Relaxed crystal structures

TlBiHgTe3 (Cmcm), relaxed in r2SCAN+rVV10:
{"group": "Cmcm", "cell": {"a": 4.547, "b": 14.717, "c": 11.72}, "sites": [["Tl", "4c", 0, 0.2438, 0.25], ["Bi", "4a", 0, 0, 0], ["Hg", "4c", 0, 0.5447, 0.25], ["Te", "4c", 0, 0.9195, 0.25], ["Te", "8f", 0, 0.355, 0.5459]]}

CsAuThTe3 (Cmcm), relaxed in r2SCAN+rVV10:
{"group": "Cmcm", "cell": {"a": 4.479, "b": 16.741, "c": 11.585}, "sites": [["Cs", "4c", 0, 0.2507, 0.25], ["Th", "4a", 0, 0, 0], ["Au", "4c", 0, 0.535, 0.25], ["Te", "4c", 0, 0.9324, 0.25], ["Te", "8f", 0, 0.3727, 0.5516]]}

CsAuUTe3 (Cmcm), relaxed in r2SCAN+rVV10:
{"group": "Cmcm", "cell": {"a": 4.413, "b": 16.701, "c": 11.433}, "sites": [["Cs", "4c", 0, 0.25, 0.25], ["U", "4a", 0, 0, 0], ["Au", "4c", 0, 0.5389, 0.25], ["Te", "4c", 0, 0.9355, 0.25], ["Te", "8f", 0, 0.3747, 0.5466]]}

TlAuThTe3 (Cmcm), relaxed in r2SCAN+rVV10:
{"group": "Cmcm", "cell": {"a": 4.4, "b": 15.308, "c": 11.407}, "sites": [["Tl", "4c", 0, 0.2397, 0.25], ["Th", "4a", 0, 0, 0], ["Au", "4c", 0, 0.5324, 0.25], ["Te", "4c", 0, 0.9172, 0.25], ["Te", "8f", 0, 0.359, 0.5558]]}

RbTlPbTe3 (Cmcm), relaxed in r2SCAN+rVV10:
{"group": "Cmcm", "cell": {"a": 4.664, "b": 15.89, "c": 12.119}, "sites": [["Rb", "4c", 0, 0.2509, 0.25], ["Pb", "4a", 0, 0, 0], ["Tl", "4c", 0, 0.5447, 0.25], ["Te", "4c", 0, 0.9294, 0.25], ["Te", "8f", 0, 0.361, 0.5521]]}

CsTlSnTe3 (Cmcm), relaxed in r2SCAN+rVV10:
{"group": "Cmcm", "cell": {"a": 4.804, "b": 16.441, "c": 12.322}, "sites": [["Cs", "4c", 0, 0.2612, 0.25], ["Tl", "4a", 0, 0, 0], ["Sn", "4c", 0, 0.5439, 0.25], ["Te", "4c", 0, 0.9432, 0.25], ["Te", "8f", 0, 0.3642, 0.5651]]}
